Relaxed surfaces of Er4Ir7Ga6 (Im-3m)

Miller indices refer to the conventional cell with roughly a = 8.4 Å. A slab's termination, or an adsorbate's site, needn't be the most stable one. Unless it was free, the lattice is the bulk crystal's, which may come from another functional.

A (111) slab (20 Er, 30 Ga and 35 Ir atoms), relaxed in r2SCAN with the first 31 atoms held:
85
Lattice="11.756 0 0 5.878 10.181 0 0 0 26.3817" pbc="T T F"
Er 0 0 11.24
Ir 2.939 0 11.24
Er 5.878 0 11.24
Ir 8.817 0 11.24
Ir 1.47 2.545 11.24
Ir 10.287 2.545 11.24
Er 2.939 5.091 11.24
Er 8.817 5.091 11.24
Ir 4.409 7.636 11.24
Ir 7.348 7.636 11.24
Ga 4.037 2.331 11.543
Ga 7.719 2.331 11.543
Ga 5.878 5.519 11.543
Ir 11.756 6.787 12.439
Ga 1.841 1.063 13.336
Ga 9.915 1.063 13.336
Ga 5.878 8.056 13.336
Ir 4.409 0.848 13.639
Ir 7.348 0.848 13.639
Ir 2.939 3.394 13.639
Er 5.878 3.394 13.639
Ir 8.817 3.394 13.639
Er 11.756 3.394 13.639
Ir 4.409 5.939 13.639
Ir 7.348 5.939 13.639
Er 8.817 8.484 13.639
Er 14.695 8.484 13.639
Ga 9.915 5.725 13.942
Ga 13.597 5.725 13.942
Ga 11.756 8.913 13.942
Ir 0 0 14.839
Ir 0 0 8.381
Ga 5.878 1.248 8.543
Ga 4.02 4.466 8.543
Ga 7.736 4.466 8.543
Er 11.756 6.787 8.618
Ir 10.215 4.337 8.9
Ir 13.297 4.337 8.9
Ir 8.864 6.678 8.9
Ir 14.648 6.678 8.9
Ir 10.405 9.347 8.9
Ir 13.107 9.347 8.9
Er 2.9 1.674 8.954
Er 8.856 1.674 8.954
Er 5.878 6.833 8.954
Ga 11.756 2.323 9.086
Ga 7.89 9.02 9.086
Ga 15.622 9.02 9.086
Ir 5.878 3.394 9.847
Ga 11.756 4.693 10.928
Ga 9.942 7.835 10.928
Ga 13.57 7.835 10.928
Ga 5.878 1.294 15.722
Ga 4.06 4.443 15.722
Ga 7.696 4.443 15.722
Er 2.913 1.682 15.987
Er 8.843 1.682 15.987
Er 5.878 6.818 15.987
Ir 10.28 4.254 16.051
Ir 13.232 4.254 16.051
Ir 8.824 6.775 16.051
Er 11.756 6.787 16.091
Ir 14.688 6.775 16.051
Ir 10.301 9.332 16.051
Ir 13.211 9.332 16.051
Ga 11.756 2.091 16.37
Ga 7.689 9.136 16.37
Ga 15.823 9.136 16.37
Ir 5.878 3.394 17.411
Ga 11.756 4.412 18.157
Ga 9.699 7.975 18.157
Ga 13.813 7.975 18.157
Er 5.878 0 18.299
Er 2.939 5.09 18.299
Er 8.817 5.09 18.299
Ir 2.886 0.13 18.388
Ir 8.87 0.13 18.388
Ir 1.555 2.434 18.388
Ir 10.201 2.434 18.388
Ir 4.548 7.617 18.388
Ir 7.208 7.617 18.388
Er 0 0 18.734
Ga 4.029 2.326 18.711
Ga 7.727 2.326 18.711
Ga 5.878 5.528 18.711

A (211) slab (16 Er, 24 Ga and 28 Ir atoms), relaxed in r2SCAN:
68
Lattice="7.1991 0 0 0 11.756 0 0 0 28.8547" pbc="T T F"
Er 3.662 2.965 7.896
Ga 4.288 6.007 8.163
Ga 6.369 1.802 8.283
Ir 6.091 4.277 8.528
Ga 6.01 9.936 8.464
Ir 6.241 7.495 8.674
Er 1.25 5.788 9.225
Ir 1.174 2.879 9.259
Ir 4.931 0.128 9.448
Ir 1.137 8.769 9.425
Er 1.183 11.706 9.455
Ir 3.564 4.426 10.126
Ir 3.511 7.429 10.059
Ga 3.41 9.935 10.202
Ga 3.272 1.827 10.442
Ga 5.698 5.869 10.555
Er 5.976 2.935 11.053
Er 6.019 8.722 11.186
Ga 6.334 11.737 11.53
Ga 1.512 4.046 11.648
Ga 1.529 7.66 11.684
Ir 1.193 1.471 11.874
Ir 1.255 10.271 11.875
Ir 3.585 2.961 12.709
Er 3.655 5.905 12.708
Ir 7.155 5.897 12.665
Ir 3.593 8.83 12.701
Er 3.603 11.722 12.698
Ir 6.022 1.466 13.592
Ir 6.026 10.291 13.603
Ga 5.68 4.024 13.8
Ga 5.685 7.727 13.87
Ga 0.927 0.003 14.027
Er 1.191 2.944 14.427
Er 1.208 8.822 14.428
Ga 1.473 5.881 14.828
Ga 3.914 1.849 14.984
Ga 3.919 9.902 15.055
Ir 3.573 4.413 15.252
Ir 3.576 7.344 15.263
Er 5.944 0.027 16.146
Ir 6.014 8.839 16.146
Ir 2.443 0.019 16.19
Ir 6.006 2.952 16.153
Er 5.995 5.844 16.156
Ir 1.145 4.393 16.98
Ir 1.207 7.349 16.981
Ga 0.871 1.782 17.171
Ga 0.888 9.924 17.207
Ga 3.265 5.859 17.324
Er 3.58 2.844 17.668
Er 3.622 8.813 17.801
Ga 3.9 11.747 18.3
Ga 6.327 7.705 18.412
Ga 6.189 4.057 18.653
Ir 6.034 10.304 18.729
Ir 6.088 1.551 18.796
Ir 1.263 2.891 19.43
Er 1.217 5.828 19.4
Ir 4.668 6.006 19.407
Ir 1.225 8.757 19.596
Er 1.149 11.666 19.63
Ir 3.358 1.617 20.18
Ir 3.508 10.155 20.327
Ga 3.589 4.058 20.391
Ga 3.23 7.68 20.572
Ga 5.311 0.129 20.691
Er 5.937 8.843 20.959

A (110) slab (8 Er, 12 Ga and 14 Ir atoms), relaxed in r2SCAN with the first 15 atoms held:
34
Lattice="7.1991 0 0 -2.3997 6.7873 0 0 0 25.5665" pbc="T T F"
Ir 3.6 0 10.579
Er 1.2 1.697 10.579
Ir -1.2 3.394 10.579
Er 3.6 5.091 10.579
Ga 5.696 1.063 11.677
Ga -0.897 5.725 11.677
Ir 3.6 2.545 12.049
Ir 1.2 4.242 12.049
Ir 0 0 13.518
Er 3.6 0 13.518
Ga 1.503 2.125 13.518
Er -1.2 3.394 13.518
Ga 3.296 4.662 13.518
Ir 3.6 2.545 14.988
Ir 1.2 4.242 14.988
Ga 0.953 1.347 7.61
Ga 3.847 5.44 7.61
Er 3.6 0 7.792
Er -1.2 3.394 7.792
Ir 2.4 3.394 7.913
Ir 6.019 0.834 8.96
Ir -1.22 5.953 8.96
Ga 3.931 2.311 9.536
Ga 0.868 4.477 9.536
Ga 5.723 1.044 15.289
Ga -0.924 5.744 15.289
Er 1.251 1.77 16.448
Er 3.548 5.018 16.448
Ir 3.6 0 16.583
Ir -1.2 3.394 16.583
Ga 4.067 2.215 17.566
Ga 0.733 4.572 17.566
Ir 6.179 0.721 17.665
Ir -1.379 6.066 17.665

A (100) slab (12 Er, 18 Ga and 21 Ir atoms), relaxed in r2SCAN with the first 24 atoms held:
51
Lattice="8.3128 0 0 0 8.3128 0 0 0 27.2242" pbc="T T F"
Ga 0 0 11.271
Ir 4.156 0 11.796
Er 2.078 2.078 11.796
Er 6.235 2.078 11.796
Ir 0 4.156 11.796
Er 2.078 6.235 11.796
Er 6.235 6.235 11.796
Ga 4.156 4.156 12.321
Ir 0 0 13.875
Ga 2.603 0 13.875
Ga 5.71 0 13.875
Ir 4.156 2.078 13.875
Ga 0 2.603 13.875
Ir 2.078 4.156 13.875
Ir 6.235 4.156 13.875
Ga 0 5.71 13.875
Ir 4.156 6.235 13.875
Ga 4.156 4.156 15.428
Ir 4.156 0 15.953
Er 2.078 2.078 15.953
Er 6.235 2.078 15.953
Ir 0 4.156 15.953
Er 2.078 6.235 15.953
Er 6.235 6.235 15.953
Ir 4.156 0 7.719
Ir 0 4.156 7.719
Er 2.091 2.091 7.758
Er 6.221 2.091 7.758
Er 2.091 6.221 7.758
Er 6.221 6.221 7.758
Ga 0 0 8.17
Ir 2.076 0 9.696
Ir 6.237 0 9.696
Ir 0 2.076 9.696
Ir 4.156 4.156 9.672
Ir 0 6.237 9.696
Ga 4.156 1.578 9.769
Ga 1.578 4.156 9.769
Ga 6.735 4.156 9.769
Ga 4.156 6.735 9.769
Ga 0 0 16.501
Ir 4.156 4.156 17.835
Ir 2.227 0 17.972
Ir 6.086 0 17.972
Ir 0 2.227 17.972
Ir 0 6.086 17.972
Ga 4.156 1.663 18.165
Ga 1.663 4.156 18.165
Ga 6.65 4.156 18.165
Ga 4.156 6.65 18.165
Ga 0 0 19.153
